Relaxed structures from a DFT study of Sn on Se's site in free-standing monolayer InSe

They can include metastable forms and reference structures, such as a clean host or a free molecule. Learned potentials proposed many of the starting structures, and made any amorphous part.

A slab (In72Se71Sn), relaxed in rev-vdW-DF2:
144
Lattice="24.2958 0 0 -12.1479 21.0408 0 0 0 21" pbc="T T F"
Se 4.083 2.312 7.703
Se 8.125 2.327 7.712
Se 12.149 2.329 7.71
Se 16.172 2.326 7.712
Se 20.214 2.312 7.702
Se 10.124 5.844 7.704
Se 14.174 5.844 7.704
Se -2.018 5.885 7.703
Se 2.02 5.885 7.703
Se -4.052 9.379 7.713
Se 4.053 9.379 7.713
Se 8.099 9.352 7.705
Se 12.149 9.352 7.701
Se 16.198 9.352 7.704
Se -6.066 12.862 7.711
Se -2.019 12.858 7.729
Se 2.021 12.858 7.729
Se 6.068 12.862 7.711
Se 10.124 12.859 7.705
Se 14.174 12.859 7.705
Se -8.076 16.349 7.713
Se 8.077 16.348 7.713
Se -4.046 16.369 7.729
Se 0.001 16.365 7.729
Se 4.047 16.369 7.729
Se -10.084 19.858 7.704
Se -2.026 19.867 7.729
Se 2.028 19.867 7.729
Se 10.086 19.858 7.703
Se 6.061 5.836 7.769
Se 18.236 5.837 7.769
Se 0 9.319 7.806
Se 12.149 16.382 7.77
Se -6.101 19.888 7.805
Se 6.102 19.888 7.806
In 8.113 0.004 9.034
In 16.184 0.004 9.035
In 6.108 3.47 9.019
In 10.137 3.511 9.002
In 14.16 3.511 9.002
In 18.188 3.47 9.017
In 8.11 7.02 9.005
In 12.149 7.015 8.993
In 16.187 7.02 9.006
In -4.033 7.061 9.018
In 4.035 7.061 9.019
In -2.034 10.53 9.035
In 2.035 10.53 9.035
In 6.084 10.53 9.002
In 10.126 10.52 8.993
In 14.172 10.52 8.993
In 18.212 10.53 9.003
In -4.047 14.028 9.015
In 0.001 14.03 9.022
In 4.048 14.028 9.015
In 8.097 14.014 9.003
In 12.149 14.015 9.006
In 16.201 14.014 9.002
In -10.074 17.524 9.019
In -6.07 17.52 9.034
In -2.021 17.532 9.021
In 2.023 17.532 9.022
In 6.071 17.52 9.035
In 10.075 17.524 9.017
In 0.001 21.038 9.014
In 4.006 0.026 9.085
In 20.291 0.025 9.084
In 0.001 6.962 9.084
In 2.446 3.748 9.249
In 21.851 3.749 9.248
In 12.149 20.558 9.248
Se 0 2.34 9.278
In 8.123 0.006 11.838
In 16.174 0.006 11.839
In 6.153 3.484 11.835
In 10.15 3.513 11.806
In 14.147 3.512 11.806
In 18.143 3.484 11.833
In 8.12 7.025 11.808
In 12.149 7.018 11.8
In 16.178 7.025 11.809
In -4.068 7.092 11.834
In 4.07 7.092 11.834
In -2.041 10.538 11.838
In 2.042 10.537 11.838
In 6.092 10.54 11.806
In 10.128 10.518 11.8
In 14.169 10.518 11.8
In 18.204 10.54 11.807
In -4.046 14.028 11.823
In 0.001 14.032 11.827
In 4.048 14.028 11.823
In 8.091 14.002 11.807
In 12.149 14.005 11.809
In 16.206 14.002 11.807
In -10.064 17.478 11.835
In -6.066 17.51 11.838
In -2.019 17.531 11.827
In 2.021 17.531 11.827
In 6.068 17.511 11.839
In 10.065 17.478 11.833
In 0 21.038 11.823
In 4.021 0.017 11.912
In 20.276 0.017 11.912
In 0.001 6.979 11.911
Sn -0.001 2.339 12.019
In 2.397 3.718 12.063
In 21.898 3.72 12.062
In 12.148 20.614 12.063
Se 8.174 2.337 13.136
Se 12.148 2.337 13.109
Se 16.123 2.338 13.136
Se 10.135 5.849 13.099
Se 14.162 5.849 13.099
Se 6.09 5.853 13.079
Se 18.208 5.853 13.078
Se -4.086 9.416 13.136
Se 0 9.376 13.106
Se 4.087 9.416 13.137
Se 8.108 9.359 13.099
Se 12.148 9.351 13.092
Se 16.188 9.359 13.1
Se 10.122 12.847 13.1
Se 14.175 12.847 13.1
Se -6.072 12.859 13.11
Se -2.023 12.873 13.123
Se 2.024 12.873 13.123
Se 6.074 12.858 13.11
Se -8.061 16.301 13.137
Se 8.062 16.301 13.136
Se 12.148 16.349 13.079
Se -4.035 16.358 13.123
Se 0.001 16.365 13.12
Se 4.036 16.358 13.123
Se -6.051 19.859 13.106
Se -2.011 19.863 13.123
Se 2.012 19.863 13.123
Se 6.053 19.859 13.106
Se 4.262 2.305 13.299
Se 20.035 2.305 13.299
Se -2.101 6.042 13.297
Se 2.102 6.042 13.297
Se -9.99 19.707 13.298
Se 9.99 19.707 13.298

A slab (In72Se71Sn, charge -1, net moment 1 μB), relaxed in rev-vdW-DF2:
144
Lattice="24.2958 0 0 -12.1479 21.0408 0 0 0 21" pbc="T T F"
Se 12.147 2.332 7.549
Se 10.119 5.843 7.546
Se 14.177 5.843 7.546
Se 8.095 9.348 7.546
Se 16.201 9.348 7.547
Se 12.148 9.351 7.535
Se -6.07 12.861 7.549
Se 6.069 12.861 7.549
Se 10.124 12.863 7.547
Se 14.171 12.863 7.547
Se 8.09 2.334 7.573
Se 16.205 2.333 7.572
Se 6.06 5.837 7.583
Se 18.235 5.837 7.582
Se -4.042 9.347 7.572
Se 0 9.323 7.621
Se 4.041 9.347 7.573
Se -2.022 12.851 7.574
Se 2.022 12.851 7.573
Se -8.1 16.374 7.572
Se -4.055 16.371 7.574
Se 0 16.365 7.568
Se 4.054 16.371 7.574
Se 8.099 16.374 7.573
Se 12.148 16.381 7.583
Se -6.099 19.886 7.621
Se -2.032 19.873 7.573
Se 2.032 19.873 7.573
Se 6.098 19.886 7.621
Se 4.01 2.344 7.676
Se 20.284 2.343 7.677
Se -2.011 5.809 7.678
Se 2.01 5.808 7.676
Se -10.146 19.901 7.678
Se 10.145 19.901 7.676
Se 0.001 2.339 7.916
In 10.123 3.505 8.838
In 14.172 3.505 8.839
In 8.092 7.01 8.843
In 12.148 7.013 8.827
In 16.203 7.01 8.844
In -6.072 10.521 8.839
In 6.072 10.521 8.839
In 10.122 10.521 8.827
In 14.173 10.521 8.827
In -8.097 14.029 8.838
In 8.096 14.028 8.839
In 12.147 14.034 8.844
In 8.094 0.004 8.877
In 12.147 0.001 8.851
In 16.202 0.004 8.878
In 6.069 3.5 8.887
In 18.225 3.501 8.886
In -4.043 7.013 8.886
In 4.041 7.013 8.887
In -2.026 10.513 8.877
In 2.026 10.515 8.878
In -4.051 14.026 8.852
In 0 14.026 8.859
In 4.05 14.026 8.852
In -10.12 17.539 8.888
In -6.081 17.536 8.877
In -2.026 17.535 8.858
In 2.026 17.534 8.858
In 6.08 17.536 8.878
In 10.12 17.54 8.887
In 4.034 0.01 8.96
In 20.261 0.009 8.961
In 0.001 6.996 8.96
In 2.069 3.532 9.149
In 22.228 3.531 9.148
In 12.146 20.991 9.145
In 10.141 3.507 11.643
In 14.154 3.507 11.643
In 8.105 7.017 11.649
In 12.148 7.017 11.632
In 16.192 7.016 11.649
In -6.084 10.536 11.643
In 6.083 10.536 11.643
In 10.126 10.519 11.632
In 14.17 10.519 11.632
In -8.09 14.012 11.643
In 8.089 14.011 11.643
In 12.147 14.021 11.65
In 8.11 0.003 11.684
In 12.148 0.001 11.658
In 16.187 0.003 11.685
In 6.126 3.507 11.688
In 18.168 3.507 11.687
In -4.077 7.06 11.688
In 4.075 7.059 11.688
In -2.033 10.527 11.684
In 2.032 10.528 11.684
In -4.05 14.027 11.658
In 0 14.03 11.664
In 4.05 14.027 11.659
In -10.097 17.488 11.69
In -6.072 17.523 11.684
In -2.023 17.533 11.664
In 2.022 17.532 11.664
In 6.071 17.523 11.685
In 10.097 17.49 11.688
In 4.052 -0.001 11.771
In 20.245 -0.001 11.771
In 0.001 7.016 11.77
In 2.049 3.521 12.006
In 22.244 3.523 12.005
In 12.148 21.012 12.001
Se 12.147 2.338 12.946
Se 10.135 5.849 12.93
Se 14.16 5.849 12.929
Se 8.108 9.36 12.93
Se 12.148 9.351 12.923
Se 16.187 9.36 12.929
Se 10.121 12.845 12.93
Se 14.175 12.846 12.929
Se -6.075 12.858 12.946
Se 6.074 12.858 12.946
Se 8.164 2.34 12.969
Se 16.131 2.34 12.97
Se 6.103 5.862 12.962
Se 18.193 5.861 12.962
Se -4.085 9.407 12.97
Se 0 9.404 12.988
Se 4.084 9.407 12.97
Se -2.027 12.875 12.957
Se 2.026 12.876 12.958
Se -8.068 16.307 12.971
Se 8.068 16.307 12.97
Se 12.147 16.332 12.963
Se -4.036 16.355 12.956
Se -0.001 16.365 12.954
Se 4.035 16.355 12.957
Se -6.028 19.845 12.988
Se 6.028 19.846 12.988
Se -2.009 19.865 12.957
Se 2.008 19.865 12.957
Se 4.224 2.322 13.073
Se 20.07 2.322 13.072
Se -2.099 6.006 13.072
Se 2.098 6.004 13.073
Se -10.023 19.729 13.072
Se 10.023 19.729 13.073
Sn -0.002 2.337 13.465

A slab (In72Se71Sn, charge -2), relaxed in rev-vdW-DF2:
144
Lattice="24.2958 0 0 -12.1479 21.0408 0 0 0 21" pbc="T T F"
Se 8.085 2.338 7.31
Se 12.148 2.338 7.292
Se 16.21 2.338 7.31
Se 6.058 5.836 7.318
Se 10.118 5.845 7.298
Se 14.178 5.845 7.298
Se 18.238 5.836 7.319
Se -4.043 9.34 7.311
Se 0 9.324 7.339
Se 4.043 9.34 7.311
Se 8.096 9.347 7.298
Se 16.199 9.347 7.298
Se 12.148 9.352 7.293
Se -6.074 12.859 7.292
Se -2.024 12.85 7.305
Se 2.024 12.851 7.305
Se 6.073 12.858 7.292
Se 10.126 12.863 7.298
Se 14.17 12.863 7.298
Se -8.106 16.376 7.311
Se -4.056 16.369 7.305
Se 0 16.365 7.299
Se 4.056 16.369 7.304
Se 8.105 16.376 7.31
Se 12.148 16.383 7.319
Se -6.098 19.886 7.338
Se -2.032 19.875 7.305
Se 2.032 19.875 7.304
Se 6.098 19.886 7.338
Se 3.992 2.351 7.404
Se 20.304 2.351 7.405
Se -2.007 5.789 7.404
Se 2.007 5.789 7.404
Se -10.163 19.915 7.405
Se 10.163 19.914 7.404
Se -0.001 2.337 7.567
In 8.083 0.004 8.604
In 12.148 0.001 8.584
In 16.213 0.004 8.604
In 6.04 3.492 8.621
In 10.114 3.5 8.582
In 14.182 3.5 8.582
In 18.255 3.492 8.622
In -4.019 6.992 8.622
In 4.019 6.992 8.621
In 8.079 7.002 8.591
In 12.148 7.01 8.581
In 16.217 7.002 8.591
In -6.064 10.516 8.583
In -2.02 10.505 8.605
In 2.02 10.505 8.605
In 6.064 10.516 8.583
In 10.12 10.522 8.582
In 14.176 10.522 8.582
In -8.097 14.038 8.583
In -4.051 14.027 8.585
In 0 14.023 8.587
In 4.05 14.027 8.585
In 8.097 14.038 8.583
In 12.148 14.05 8.592
In -6.085 17.546 8.605
In -2.028 17.536 8.587
In 2.028 17.536 8.587
In 6.085 17.546 8.604
In -10.128 17.571 8.623
In 10.127 17.57 8.623
In 4.021 0.016 8.678
In 20.275 0.016 8.678
In 0 6.981 8.678
In 0 0.007 8.929
In -2.018 3.504 8.93
In 2.017 3.503 8.929
In 8.099 0.004 11.411
In 12.148 0.001 11.391
In 16.196 0.004 11.411
In 6.074 3.492 11.423
In 10.129 3.502 11.387
In 14.167 3.502 11.387
In 18.223 3.492 11.424
In -4.036 7.02 11.424
In 4.036 7.02 11.424
In 8.086 7.007 11.396
In 12.148 7.013 11.386
In 16.209 7.007 11.397
In -6.073 10.528 11.388
In -2.028 10.519 11.412
In 2.028 10.519 11.412
In 6.073 10.528 11.387
In 10.123 10.521 11.386
In 14.173 10.521 11.387
In -8.092 14.024 11.387
In -4.05 14.027 11.392
In 0 14.027 11.393
In 4.05 14.027 11.391
In 8.092 14.024 11.387
In 12.148 14.041 11.397
In -10.112 17.542 11.425
In -6.077 17.532 11.412
In -2.025 17.534 11.393
In 2.025 17.534 11.393
In 6.077 17.532 11.411
In 10.111 17.542 11.425
In 4.039 0.005 11.489
In 20.257 0.005 11.489
In 0 7.003 11.489
In 0 0.233 11.799
In -1.824 3.391 11.799
In 1.824 3.391 11.799
Se 8.144 2.339 12.697
Se 12.148 2.336 12.681
Se 16.152 2.339 12.698
Se 10.129 5.846 12.674
Se 14.167 5.846 12.674
Se 6.087 5.852 12.7
Se 18.209 5.852 12.7
Se -4.073 9.39 12.698
Se 0 9.401 12.715
Se 4.072 9.39 12.697
Se 8.103 9.356 12.674
Se 12.148 9.351 12.675
Se 16.193 9.356 12.674
Se -6.073 12.859 12.682
Se -2.026 12.873 12.685
Se 2.026 12.873 12.684
Se 6.073 12.859 12.681
Se 10.121 12.852 12.674
Se 14.174 12.852 12.675
Se -8.077 16.326 12.698
Se 8.076 16.325 12.698
Se 12.148 16.35 12.701
Se -4.037 16.357 12.684
Se 0 16.365 12.68
Se 4.037 16.357 12.684
Se -6.031 19.847 12.714
Se 6.031 19.847 12.713
Se -2.011 19.866 12.684
Se 2.011 19.866 12.684
Se 4.17 2.317 12.786
Se 20.127 2.317 12.787
Se -2.067 5.959 12.788
Se 2.067 5.959 12.787
Se -10.046 19.779 12.788
Se 10.046 19.778 12.787
Sn 0 2.338 13.708
